Relaxed crystal structures

Mn2CoGe2 (P21/m), relaxed in r2SCAN:
{"group": "P2_1/m", "cell": {"a": 5.804, "b": 3.8, "c": 6.535, "beta": 92.61}, "sites": [["Mn", "2e", -0.0071, 0.25, 0.6974], ["Mn", "2e", 0.5029, 0.25, 0.788], ["Ge", "2e", 0.7641, 0.25, 0.1147], ["Ge", "2e", 0.305, 0.25, 0.4258], ["Co", "2e", 0.1661, 0.25, 0.0789]]}

Mn2NiGe2 (Pmma), relaxed in r2SCAN:
{"group": "Pmma", "cell": {"a": 5.434, "b": 3.885, "c": 6.794}, "sites": [["Mn", "2a", 0, 0, 0], ["Mn", "2d", 0, 0.5, 0.5], ["Ni", "2e", 0.25, 0, 0.3308], ["Ge", "2e", 0.25, 0, 0.68], ["Ge", "2f", 0.25, 0.5, 0.1357]]}

Mn2FeGe2 (Pmma), relaxed in r2SCAN:
{"group": "Pmma", "cell": {"a": 5.354, "b": 4.023, "c": 6.719}, "sites": [["Mn", "2a", 0, 0, 0], ["Mn", "2d", 0, 0.5, 0.5], ["Fe", "2e", 0.25, 0, 0.3356], ["Ge", "2e", 0.25, 0, 0.6856], ["Ge", "2f", 0.25, 0.5, 0.1346]]}

Mn2RhGe2 (Pmma), relaxed in r2SCAN:
{"group": "Pmma", "cell": {"a": 5.392, "b": 4.047, "c": 7.102}, "sites": [["Mn", "2a", 0, 0, 0], ["Mn", "2d", 0, 0.5, 0.5], ["Rh", "2e", 0.25, 0, 0.3194], ["Ge", "2e", 0.25, 0, 0.6762], ["Ge", "2f", 0.25, 0.5, 0.1188]]}
